Relaxed structures: P-421c Pd4S(110) on P63mc MoN(10-11)

2 cells of Pd4S(110) on 2 of MoN(10-11), with [001] along [1-210]; the film is strained by +3.4% and +2.4% in the plane and −3.1% along its normal. The learned potential PET-MAD placed the film on the substrate, for up to three pairs of terminations. DFT then relaxed up to 6 Å on each side of the interface, with the rest of the substrate held and the rest of the film rigid, and the same atoms of each slab alone.

The interface (64 Mo, 64 N, 64 Pd and 16 S atoms), relaxed in r2SCAN+rVV10:
208
Lattice="5.7333 0 0 0 15.0239 0 0 0 40.96" pbc="T T F"
N 1.433 6.749 6.652
N 4.295 6.746 6.654
N 1.428 14.258 6.654
N 4.3 14.261 6.652
Mo 1.426 1.411 7.085
Mo 4.306 1.41 7.089
N 1.435 3.567 7.149
N 4.299 3.567 7.147
Mo 0 5.321 7.097
Mo 2.861 5.331 7.084
Mo 1.439 8.922 7.089
Mo 4.292 8.923 7.085
N 1.432 11.079 7.147
N 4.301 11.079 7.149
Mo 2.867 12.833 7.097
Mo 5.727 12.843 7.084
N 0.003 0.843 8.538
N 2.862 0.864 8.519
N 2.869 8.354 8.538
N 5.729 8.376 8.519
Mo 2.872 2.974 8.598
Mo 5.729 2.968 8.592
Mo 0.005 10.486 8.598
Mo 2.862 10.48 8.592
Mo 1.398 6.71 8.766
Mo 4.336 6.71 8.768
Mo 1.469 14.222 8.768
Mo 4.265 14.222 8.766
N 2.867 5.147 9.104
N 0 12.659 9.104
N 5.732 5.105 9.159
N 2.866 12.617 9.159
N 4.297 2.624 10.285
N 1.429 2.665 10.275
N 1.431 10.136 10.285
N 4.296 10.177 10.275
Mo 0.034 1.072 10.75
Mo 2.814 1.056 10.731
Mo 2.901 8.584 10.75
Mo 5.681 8.568 10.731
Mo 1.511 4.782 10.765
Mo 4.218 4.765 10.763
Mo 1.351 12.277 10.763
Mo 4.378 12.294 10.765
N 4.296 6.913 10.957
N 1.433 6.95 10.95
N 1.429 14.425 10.957
N 4.3 14.462 10.95
N 0 4.23 12.176
N 2.867 11.742 12.176
N 2.867 4.096 12.292
N 0 11.607 12.292
Mo 2.867 6.264 12.409
Mo 0 13.776 12.409
Mo 1.318 2.552 12.459
Mo 4.416 2.552 12.459
Mo 0 6.326 12.533
Mo 1.549 10.064 12.459
Mo 4.184 10.064 12.459
Mo 2.867 13.838 12.533
N 2.867 1.019 12.794
N 0 8.531 12.794
N 0 0.886 12.913
N 2.867 8.399 12.913
N 1.432 5.869 14.037
N 4.301 5.869 14.037
N 1.435 13.381 14.037
N 4.299 13.381 14.037
Mo 1.549 0.526 14.423
Mo 4.184 0.526 14.423
Mo 0 4.211 14.396
Mo 1.318 8.038 14.423
Mo 4.416 8.038 14.423
Mo 2.867 11.723 14.396
Mo 2.867 4.326 14.473
Mo 0 11.838 14.473
N 1.432 2.661 14.659
N 4.301 2.661 14.659
N 1.435 10.173 14.659
N 4.299 10.173 14.659
N 2.866 7.473 15.88
N 5.732 14.984 15.878
N 0.005 7.372 15.982
N 2.865 14.885 15.981
Mo 2.881 2.027 16.131
Mo 0.001 9.539 16.132
Mo 5.706 2.053 16.159
Mo 1.55 5.803 16.189
Mo 4.193 5.797 16.177
Mo 2.886 9.566 16.165
Mo 1.319 13.313 16.186
Mo 4.412 13.311 16.18
N 0.004 4.246 16.556
N 2.87 4.17 16.634
N 0.001 11.68 16.634
N 2.863 11.76 16.556
N 4.305 1.623 17.749
N 1.419 1.695 17.731
N 1.447 9.206 17.737
N 4.299 9.132 17.751
Mo 0.085 0.027 18.062
Mo 2.761 0.053 18.109
Mo 2.787 7.539 18.068
Mo 0.111 7.562 18.112
Mo 4.371 3.865 18.241
Mo 4.231 11.376 18.24
Mo 1.382 3.862 18.27
Mo 1.478 11.374 18.272
N 1.43 5.925 18.394
N 4.304 5.976 18.387
N 1.434 13.438 18.392
N 4.297 13.489 18.385
N 5.721 3.179 19.675
N 2.898 3.303 19.664
N 2.88 10.69 19.665
N 5.702 10.817 19.68
Mo 4.191 1.546 19.835
Mo 1.553 1.552 19.848
Mo 4.413 9.061 19.845
Mo 2.915 5.393 19.903
Mo 5.683 5.4 19.923
Mo 1.319 9.063 19.851
Mo 2.911 12.915 19.913
Mo 5.682 12.902 19.905
N 0.005 0.134 20.096
N 2.852 7.649 20.108
N 5.705 7.505 20.19
N 2.888 15.018 20.186
Pd 2.867 3.082 21.848
Pd 2.867 10.599 21.837
Pd 0.033 3.096 21.856
Pd 0.031 10.592 21.876
Pd 0.013 0.288 22.11
Pd 2.899 7.79 22.128
Pd 2.851 0.261 22.21
Pd 0.068 7.783 22.215
Pd 1.458 5.475 22.337
Pd 1.42 12.988 22.327
Pd 4.312 5.337 22.418
Pd 4.299 12.851 22.415
S 1.487 3.598 23.648
S 1.516 11.128 23.65
S 4.29 7.205 23.829
S 4.379 14.723 23.82
Pd 4.294 1.962 24.068
Pd 4.343 9.468 24.077
Pd 1.399 1.437 24.182
Pd 1.5 8.964 24.194
Pd 5.493 4.225 25.017
Pd 5.507 11.739 25.012
Pd 2.495 6.587 25.05
Pd 2.55 14.154 25.056
Pd 2.677 3.872 25.569
Pd 2.693 11.407 25.57
Pd 5.496 6.991 25.678
Pd 5.511 14.49 25.7
Pd 3.693 1.422 26.722
Pd 0.832 1.987 26.721
Pd 3.693 8.934 26.722
Pd 0.832 9.499 26.721
S 4.486 3.586 27.13
S 1.61 7.331 27.127
S 4.486 11.098 27.13
S 1.61 14.843 27.127
Pd 0.815 5.164 27.534
Pd 3.684 5.746 27.535
Pd 0.815 12.675 27.534
Pd 3.684 13.258 27.535
Pd 5.464 0.234 28.601
Pd 2.602 3.171 28.606
Pd 5.464 7.746 28.601
Pd 2.602 10.682 28.606
Pd 2.599 0.246 29.166
Pd 5.464 3.157 29.172
Pd 2.599 7.758 29.166
Pd 5.464 10.669 29.172
Pd 3.596 5.098 30.228
Pd 0.733 5.823 30.229
Pd 3.596 12.61 30.228
Pd 0.733 13.335 30.229
S 1.582 3.724 30.601
S 4.454 7.194 30.607
S 1.582 11.236 30.601
S 4.454 14.706 30.607
Pd 1.103 1.564 31.101
Pd 3.972 1.839 31.101
Pd 1.103 9.076 31.101
Pd 3.972 9.351 31.101
Pd 5.451 4.009 32.066
Pd 2.592 6.915 32.068
Pd 5.451 11.521 32.066
Pd 2.592 14.427 32.068
Pd 2.645 3.774 32.633
Pd 5.516 7.143 32.643
Pd 2.645 11.286 32.633
Pd 5.516 14.655 32.643
Pd 3.499 1.396 33.89
Pd 0.638 2.018 33.883
Pd 3.499 8.908 33.89
Pd 0.638 9.53 33.883
S 4.578 3.56 34.17
S 1.707 7.349 34.17
S 4.578 11.072 34.17
S 1.707 14.861 34.17
Pd 0.771 5.163 34.318
Pd 3.632 5.74 34.313
Pd 0.771 12.675 34.318
Pd 3.632 13.252 34.313

The strained slab of P-421c Pd4S(110) alone (64 Pd and 16 S atoms), relaxed in r2SCAN+rVV10:
80
Lattice="5.7333 0 0 0 15.0239 0 0 0 25.6" pbc="T T F"
Pd 5.669 0.777 6.562
Pd 2.809 2.758 6.561
Pd 5.67 8.289 6.563
Pd 2.807 10.27 6.561
Pd 2.659 0.12 6.951
Pd 5.528 3.416 6.951
Pd 2.659 7.632 6.952
Pd 5.527 10.929 6.95
Pd 3.591 5.103 7.827
Pd 0.724 5.945 7.83
Pd 3.59 12.614 7.827
Pd 0.723 13.457 7.829
S 1.64 3.852 8.161
S 4.503 7.196 8.163
S 1.638 11.364 8.162
S 4.503 14.707 8.163
Pd 1.36 1.664 8.819
Pd 4.226 1.872 8.821
Pd 1.359 9.176 8.82
Pd 4.226 9.384 8.821
Pd 5.478 4.158 9.799
Pd 2.612 6.888 9.801
Pd 5.478 11.671 9.799
Pd 2.612 14.4 9.801
Pd 2.594 3.967 10.298
Pd 5.458 7.081 10.299
Pd 2.594 11.479 10.298
Pd 5.458 14.593 10.299
Pd 3.633 1.486 11.409
Pd 0.772 2.051 11.408
Pd 3.633 8.998 11.409
Pd 0.772 9.563 11.408
S 4.426 3.65 11.818
S 1.55 7.395 11.814
S 4.426 11.162 11.818
S 1.55 14.907 11.814
Pd 0.754 5.228 12.221
Pd 3.624 5.81 12.222
Pd 0.754 12.739 12.221
Pd 3.624 13.322 12.222
Pd 5.403 0.298 13.288
Pd 2.542 3.235 13.294
Pd 5.403 7.81 13.288
Pd 2.542 10.746 13.294
Pd 2.539 0.31 13.853
Pd 5.404 3.221 13.859
Pd 2.539 7.822 13.853
Pd 5.404 10.733 13.859
Pd 3.536 5.162 14.915
Pd 0.673 5.887 14.916
Pd 3.536 12.674 14.915
Pd 0.673 13.399 14.916
S 1.522 3.788 15.288
S 4.394 7.258 15.294
S 1.522 11.3 15.288
S 4.394 14.77 15.294
Pd 1.043 1.628 15.788
Pd 3.912 1.903 15.788
Pd 1.043 9.14 15.788
Pd 3.912 9.415 15.788
Pd 5.391 4.073 16.753
Pd 2.532 6.979 16.755
Pd 5.391 11.585 16.753
Pd 2.532 14.491 16.755
Pd 2.585 3.838 17.32
Pd 5.456 7.207 17.33
Pd 2.585 11.35 17.32
Pd 5.456 14.719 17.33
Pd 3.439 1.46 18.577
Pd 0.577 2.082 18.57
Pd 3.439 8.972 18.577
Pd 0.577 9.594 18.57
S 4.518 3.624 18.857
S 1.647 7.413 18.857
S 4.518 11.136 18.857
S 1.647 14.925 18.857
Pd 0.711 5.227 19.005
Pd 3.572 5.804 19
Pd 0.711 12.739 19.005
Pd 3.572 13.316 19

The interface (64 Mo, 64 N, 64 Pd and 16 S atoms), relaxed in r2SCAN+rVV10:
208
Lattice="5.7333 0 0 0 15.0239 0 0 0 40.96" pbc="T T F"
N 1.433 6.749 6.604
N 4.295 6.746 6.606
N 1.428 14.258 6.606
N 4.3 14.261 6.604
Mo 1.426 1.411 7.036
Mo 4.306 1.41 7.041
Mo 0 5.321 7.049
Mo 2.861 5.331 7.035
Mo 1.439 8.922 7.041
Mo 4.292 8.923 7.036
Mo 2.867 12.833 7.049
Mo 5.727 12.843 7.035
N 1.435 3.567 7.101
N 4.299 3.567 7.099
N 1.432 11.079 7.099
N 4.301 11.079 7.101
N 0.003 0.843 8.489
N 2.862 0.864 8.471
Mo 2.872 2.974 8.55
Mo 5.729 2.968 8.544
N 2.869 8.354 8.489
N 5.729 8.376 8.471
Mo 0.005 10.486 8.55
Mo 2.862 10.48 8.544
Mo 1.398 6.71 8.718
Mo 4.336 6.71 8.72
Mo 1.469 14.222 8.72
Mo 4.265 14.222 8.718
N 2.867 5.147 9.056
N 5.732 5.105 9.111
N 2.866 12.617 9.111
N 0 12.659 9.056
N 4.297 2.624 10.237
N 1.429 2.665 10.226
N 1.431 10.136 10.237
N 4.296 10.177 10.226
Mo 0.034 1.072 10.701
Mo 2.814 1.056 10.682
Mo 1.511 4.782 10.716
Mo 4.218 4.765 10.715
Mo 2.901 8.584 10.701
Mo 5.681 8.568 10.682
Mo 1.351 12.277 10.715
Mo 4.378 12.294 10.716
N 4.296 6.913 10.909
N 1.433 6.95 10.902
N 1.429 14.425 10.909
N 4.3 14.462 10.902
N 0 4.23 12.127
N 2.867 11.742 12.127
N 2.867 4.096 12.244
N 0 11.607 12.244
Mo 1.318 2.552 12.411
Mo 4.416 2.552 12.411
Mo 2.867 6.264 12.361
Mo 1.549 10.064 12.411
Mo 4.184 10.064 12.411
Mo 0 13.776 12.361
Mo 0 6.326 12.485
Mo 2.867 13.838 12.485
N 2.867 1.019 12.746
N 0 8.531 12.746
N 0 0.886 12.865
N 2.867 8.399 12.865
N 1.432 5.869 13.989
N 4.301 5.869 13.989
N 1.435 13.381 13.989
N 4.299 13.381 13.989
Mo 0 4.211 14.347
Mo 2.867 11.723 14.347
Mo 1.549 0.526 14.374
Mo 4.184 0.526 14.374
Mo 2.867 4.326 14.425
Mo 1.318 8.038 14.374
Mo 4.416 8.038 14.374
Mo 0 11.838 14.425
N 1.432 2.661 14.611
N 4.301 2.661 14.611
N 1.435 10.173 14.611
N 4.299 10.173 14.611
N 2.87 7.456 15.856
N 2.869 14.878 15.942
N 0.002 14.966 15.868
N 0.007 7.365 15.95
Mo 2.905 2.022 16.084
Mo 5.693 2.026 16.099
Mo 1.543 5.792 16.118
Mo 4.213 5.787 16.111
Mo 2.899 9.541 16.098
Mo 5.705 9.531 16.083
Mo 1.334 13.301 16.115
Mo 4.405 13.304 16.116
N 0.008 4.247 16.528
N 2.869 11.759 16.53
N 2.875 4.163 16.578
N 0.002 11.674 16.575
N 1.424 1.719 17.648
N 4.303 1.645 17.7
N 1.428 9.231 17.652
N 4.289 9.153 17.695
Mo 0.078 0.109 18.111
Mo 2.784 0.134 18.12
Mo 0.074 7.644 18.132
Mo 2.777 7.623 18.099
Mo 1.419 3.89 18.217
Mo 4.328 3.88 18.182
Mo 1.446 11.402 18.217
Mo 4.295 11.39 18.18
N 1.429 5.991 18.321
N 4.293 6.001 18.348
N 1.429 13.501 18.322
N 4.315 13.512 18.35
N 0.009 3.235 19.561
N 2.877 3.261 19.555
N 0.007 10.765 19.558
N 2.875 10.756 19.558
Mo 1.494 1.563 19.817
Mo 4.294 1.561 19.803
Mo 2.916 5.374 19.825
Mo 5.682 5.386 19.841
Mo 1.48 9.077 19.821
Mo 4.324 9.075 19.803
Mo 2.921 12.893 19.815
Mo 5.688 12.884 19.851
N 2.912 7.608 20.148
N 0.008 0.142 20.204
N 2.911 0.072 20.173
N 0.008 7.628 20.226
S 4.261 4.863 21.755
S 4.268 12.375 21.755
Pd 1.494 6.785 21.871
Pd 1.503 14.295 21.868
Pd 4.424 7.179 22.098
Pd 4.431 14.69 22.102
S 1.825 1.942 22.239
S 1.829 9.446 22.238
Pd 4.075 2.612 22.376
Pd 0.769 3.975 22.428
Pd 4.078 10.124 22.376
Pd 0.774 11.479 22.439
Pd 3.002 5.348 23.665
Pd 3.003 12.855 23.667
Pd 0.244 1.251 23.774
Pd 0.246 8.755 23.774
Pd 2.955 0.896 24.144
Pd 2.958 8.41 24.145
Pd 0.053 5.875 24.193
Pd 0.053 13.391 24.187
Pd 1.552 3.254 25.133
Pd 4.443 3.51 25.128
Pd 1.548 10.763 25.136
Pd 4.441 11.021 25.128
S 4.714 1.322 25.7
S 1.871 5.422 25.669
S 4.715 8.836 25.701
S 1.87 12.932 25.668
Pd 1.106 0.002 26.125
Pd 3.936 6.722 26.066
Pd 1.106 7.514 26.127
Pd 3.937 14.232 26.064
Pd 2.896 1.911 27.109
Pd 0.035 4.847 27.114
Pd 2.896 9.423 27.109
Pd 0.035 12.359 27.114
Pd 0.032 1.923 27.674
Pd 2.897 4.834 27.68
Pd 0.032 9.435 27.674
Pd 2.897 12.346 27.68
Pd 1.126 6.855 28.748
Pd 3.998 7.42 28.747
Pd 1.126 14.367 28.748
Pd 3.998 14.932 28.747
S 1.919 1.507 29.157
S 4.776 5.252 29.154
S 1.919 9.019 29.157
S 4.776 12.764 29.154
Pd 3.981 3.084 29.56
Pd 1.117 3.667 29.562
Pd 3.981 10.597 29.56
Pd 1.117 11.179 29.562
Pd 0.106 1.21 30.682
Pd 2.966 5.546 30.682
Pd 0.106 8.722 30.682
Pd 2.966 13.058 30.682
Pd 2.975 0.954 31.162
Pd 0.103 5.801 31.157
Pd 2.975 8.466 31.162
Pd 0.103 13.313 31.157
Pd 1.718 3.272 32.139
Pd 4.588 3.485 32.138
Pd 1.718 10.784 32.139
Pd 4.588 10.997 32.138
S 4.855 1.292 32.81
S 1.989 5.461 32.813
S 4.855 8.803 32.81
S 1.989 12.973 32.813
Pd 1.069 0.038 33.154
Pd 3.936 6.714 33.154
Pd 1.069 7.55 33.154
Pd 3.936 14.226 33.154
Pd 3.01 1.734 34.022
Pd 0.144 5.024 34.026
Pd 3.01 9.246 34.022
Pd 0.144 12.536 34.026
Pd 0.331 2.404 34.368
Pd 3.201 4.35 34.372
Pd 0.331 9.916 34.368
Pd 3.201 11.862 34.372

The strained slab of P-421c Pd4S(110) alone (64 Pd and 16 S atoms), relaxed in r2SCAN+rVV10:
80
Lattice="5.7333 0 0 0 15.0239 0 0 0 25.6" pbc="T T F"
Pd 1.13 6.833 6.56
Pd 3.996 7.443 6.559
Pd 1.13 14.345 6.56
Pd 3.996 14.955 6.559
S 2.108 1.516 6.73
S 4.975 5.25 6.73
S 2.108 9.028 6.73
S 4.975 12.762 6.73
Pd 3.894 3.105 7.108
Pd 1.029 3.665 7.105
Pd 3.894 10.617 7.108
Pd 1.029 11.176 7.105
Pd 0.143 1.216 8.274
Pd 3.009 5.553 8.277
Pd 0.143 8.728 8.274
Pd 3.009 13.065 8.277
Pd 2.925 1.064 8.854
Pd 0.058 5.702 8.854
Pd 2.925 8.575 8.854
Pd 0.058 13.214 8.854
Pd 1.323 3.179 9.853
Pd 4.191 3.589 9.857
Pd 1.323 10.692 9.853
Pd 4.191 11.101 9.856
S 4.826 1.419 10.276
S 1.96 5.348 10.278
S 4.826 8.931 10.276
S 1.96 12.86 10.278
Pd 3.966 6.808 10.707
Pd 1.099 7.47 10.706
Pd 3.966 14.32 10.707
Pd 1.099 14.982 10.706
Pd 2.924 1.916 11.737
Pd 0.062 4.852 11.742
Pd 2.924 9.428 11.737
Pd 0.062 12.364 11.742
Pd 0.059 1.928 12.302
Pd 2.924 4.839 12.308
Pd 0.059 9.44 12.302
Pd 2.924 12.351 12.308
Pd 1.153 6.859 13.377
Pd 4.026 7.425 13.375
Pd 1.153 14.371 13.377
Pd 4.026 14.937 13.375
S 1.946 1.512 13.785
S 4.803 5.256 13.782
S 1.946 9.024 13.785
S 4.803 12.768 13.782
Pd 4.008 3.089 14.188
Pd 1.144 3.672 14.19
Pd 4.008 10.601 14.188
Pd 1.144 11.184 14.19
Pd 0.133 1.214 15.31
Pd 2.993 5.551 15.31
Pd 0.133 8.726 15.31
Pd 2.993 13.063 15.31
Pd 3.002 0.959 15.79
Pd 0.13 5.805 15.785
Pd 3.002 8.471 15.79
Pd 0.13 13.317 15.785
Pd 1.745 3.276 16.767
Pd 4.616 3.489 16.767
Pd 1.745 10.788 16.767
Pd 4.616 11.001 16.767
S 4.882 1.296 17.438
S 2.017 5.466 17.441
S 4.882 8.808 17.438
S 2.017 12.978 17.441
Pd 1.096 0.042 17.782
Pd 3.964 6.718 17.783
Pd 1.096 7.554 17.782
Pd 3.964 14.23 17.783
Pd 3.038 1.738 18.65
Pd 3.038 9.25 18.65
Pd 0.171 5.028 18.654
Pd 0.171 12.54 18.654
Pd 0.358 2.409 18.996
Pd 3.228 4.355 19
Pd 0.358 9.921 18.996
Pd 3.228 11.867 19
